Relaxed crystal structures

RbMgAlF6 (Imma), relaxed in r2SCAN:
{"group": "Imma", "cell": {"a": 6.997, "b": 7.109, "c": 9.946}, "sites": [["Rb", "4e", 0, 0.25, 0.6278], ["Mg", "4a", 0, 0, 0], ["Al", "4c", 0.25, 0.25, 0.25], ["F", "4e", 0, 0.25, 0.9193], ["F", "4e", 0, 0.25, 0.3019], ["F", "16j", 0.2061, 0.0708, 0.1277]]}

RbPF6 (R-3), relaxed in r2SCAN:
{"group": "R-3", "cell": {"a": 7.304, "c": 7.364}, "sites": [["Rb", "3b", 0, 0, 0.5], ["P", "3a", 0, 0, 0], ["F", "18f", 0.1423, 0.2029, 0.1275]]}

RbNaSiF6 (F-43m), relaxed in r2SCAN:
{"group": "F-43m", "cell": {"a": 8.078}, "sites": [["Rb", "4c", 0.25, 0.25, 0.25], ["Na", "4b", 0.5, 0.5, 0.5], ["Si", "4a", 0, 0, 0], ["F", "24f", 0.2106, 0, 0]]}

RbBF4 (F-43m), relaxed in r2SCAN:
{"group": "F-43m", "cell": {"a": 7.607}, "sites": [["Rb", "4d", 0.75, 0.75, 0.75], ["B", "4a", 0, 0, 0], ["F", "16e", 0.1062, 0.1062, 0.1062]]}

RbMgHfF7 (Cmcm), relaxed in r2SCAN:
{"group": "Cmcm", "cell": {"a": 6.486, "b": 10.829, "c": 8.013}, "sites": [["Rb", "4a", 0, 0, 0], ["Hf", "4c", 0, 0.3097, 0.25], ["Mg", "4c", 0, 0.6896, 0.25], ["F", "4c", 0, 0.4983, 0.25], ["F", "8f", 0, 0.302, -0.0023], ["F", "8g", 0.1886, 0.1525, 0.25], ["F", "8g", 0.3067, 0.357, 0.25]]}

RbLiHfF6 (F-43m), relaxed in PBE:
{"group": "F-43m", "cell": {"a": 8.387}, "sites": [["Rb", "4c", 0.25, 0.25, 0.25], ["Li", "4b", 0.5, 0.5, 0.5], ["Hf", "4a", 0, 0, 0], ["F", "24f", 0.2415, 0, 0]]}

RbNaSiF6 (F-43m), relaxed in PBE:
{"group": "F-43m", "cell": {"a": 8.257}, "sites": [["Rb", "4c", 0.25, 0.25, 0.25], ["Na", "4b", 0.5, 0.5, 0.5], ["Si", "4a", 0, 0, 0], ["F", "24f", 0.2086, 0, 0]]}

RbLiHfF6 (F-43m), relaxed in r2SCAN:
{"group": "F-43m", "cell": {"a": 8.227}, "sites": [["Rb", "4c", 0.25, 0.25, 0.25], ["Li", "4b", 0.5, 0.5, 0.5], ["Hf", "4a", 0, 0, 0], ["F", "24f", 0.2439, 0, 0]]}
